Relaxed crystal structures

Sc3GaO (Pm-3m), relaxed in r2SCAN:
{"group": "Pm-3m", "cell": {"a": 4.337}, "sites": [["Sc", "3c", 0, 0.5, 0.5], ["Ga", "1a", 0, 0, 0], ["O", "1b", 0.5, 0.5, 0.5]]}

Sc3HgO (Pm-3m), relaxed in r2SCAN:
{"group": "Pm-3m", "cell": {"a": 4.397}, "sites": [["Sc", "3c", 0, 0.5, 0.5], ["Hg", "1a", 0, 0, 0], ["O", "1b", 0.5, 0.5, 0.5]]}

Sc3MgC (Pm-3m), relaxed in r2SCAN:
{"group": "Pm-3m", "cell": {"a": 4.608}, "sites": [["Sc", "3c", 0, 0.5, 0.5], ["Mg", "1a", 0, 0, 0], ["C", "1b", 0.5, 0.5, 0.5]]}

Sc3MgC (Pm-3m), relaxed in LDA:
{"group": "Pm-3m", "cell": {"a": 4.52}, "sites": [["Sc", "3c", 0, 0.5, 0.5], ["Mg", "1a", 0, 0, 0], ["C", "1b", 0.5, 0.5, 0.5]]}
